Relaxed structures: KIrF6

In KIrF6, every K atom was replaced by Li, Na, Rb or Cs. Each began in the structure of KIrF6, and the atoms and the lattice relaxed within its symmetry.

KIrF6 (R-3m), spin-polarized, relaxed in r2SCAN (VASP):
{"group": "R-3m", "cell": {"a": 7.545, "c": 7.242}, "sites": [["F", "18h", 0.0966, 0.5483, 0.3193], ["Ir", "3b", 0, 0, 0.5], ["K", "3a", 0, 0, 0]]}

KIrF6 (R-3m), spin-polarized, relaxed in PBEsol (VASP):
{"group": "R-3m", "cell": {"a": 7.573, "c": 7.367}, "sites": [["F", "18h", 0.1001, 0.55, 0.3197], ["Ir", "3b", 0, 0, 0.5], ["K", "3a", 0, 0, 0]]}

LiIrF6 (R-3m), spin-polarized, unstable to distortion according to a learned potential, relaxed in PBEsol (VASP):
{"group": "R-3m", "cell": {"a": 7.122, "c": 7.046}, "sites": [["F", "18h", 0.0868, 0.5434, 0.3281], ["Ir", "3b", 0, 0, 0.5], ["Li", "3a", 0, 0, 0]]}

NaIrF6 (R-3m), spin-polarized, unstable to distortion according to a learned potential, relaxed in r2SCAN (VASP):
{"group": "R-3m", "cell": {"a": 7.233, "c": 7.002}, "sites": [["F", "18h", 0.0883, 0.5442, 0.3266], ["Ir", "3b", 0, 0, 0.5], ["Na", "3a", 0, 0, 0]]}

NaIrF6 (R-3m), spin-polarized, unstable to distortion according to a learned potential, relaxed in PBEsol (VASP):
{"group": "R-3m", "cell": {"a": 7.287, "c": 7.084}, "sites": [["F", "18h", 0.0922, 0.5461, 0.327], ["Ir", "3b", 0, 0, 0.5], ["Na", "3a", 0, 0, 0]]}

RbIrF6 (R-3m), spin-polarized, relaxed in r2SCAN (VASP):
{"group": "R-3m", "cell": {"a": 7.742, "c": 7.486}, "sites": [["F", "18h", 0.1016, 0.5508, 0.3132], ["Ir", "3b", 0, 0, 0.5], ["Rb", "3a", 0, 0, 0]]}

RbIrF6 (R-3m), spin-polarized, relaxed in PBEsol (VASP):
{"group": "R-3m", "cell": {"a": 7.751, "c": 7.592}, "sites": [["F", "18h", 0.1049, 0.5524, 0.3145], ["Ir", "3b", 0, 0, 0.5], ["Rb", "3a", 0, 0, 0]]}

CsIrF6 (R-3m), spin-polarized, relaxed in r2SCAN (VASP):
{"group": "R-3m", "cell": {"a": 8.022, "c": 7.88}, "sites": [["Cs", "3a", 0, 0, 0], ["F", "18h", 0.1087, 0.5544, 0.3047], ["Ir", "3b", 0, 0, 0.5]]}

CsIrF6 (R-3m), spin-polarized, relaxed in PBEsol (VASP):
{"group": "R-3m", "cell": {"a": 7.998, "c": 7.929}, "sites": [["Cs", "3a", 0, 0, 0], ["F", "18h", 0.111, 0.222, 0.641], ["Ir", "3b", 0, 0, 0.5]]}

RbIrF6 (R-3m), held on the lattice of KIrF6, spin-polarized, relaxed in r2SCAN (VASP):
{"group": "R-3m", "cell": {"a": 7.545, "c": 7.245}, "sites": [["F", "18h", 0.0963, 0.5482, 0.3179], ["Ir", "3b", 0, 0, 0.5], ["Rb", "3a", 0, 0, 0]]}

RbIrF6 (R-3m), held on the lattice of KIrF6, spin-polarized, relaxed in PBEsol (VASP):
{"group": "R-3m", "cell": {"a": 7.573, "c": 7.366}, "sites": [["F", "18h", 0.1001, 0.55, 0.319], ["Ir", "3b", 0, 0, 0.5], ["Rb", "3a", 0, 0, 0]]}
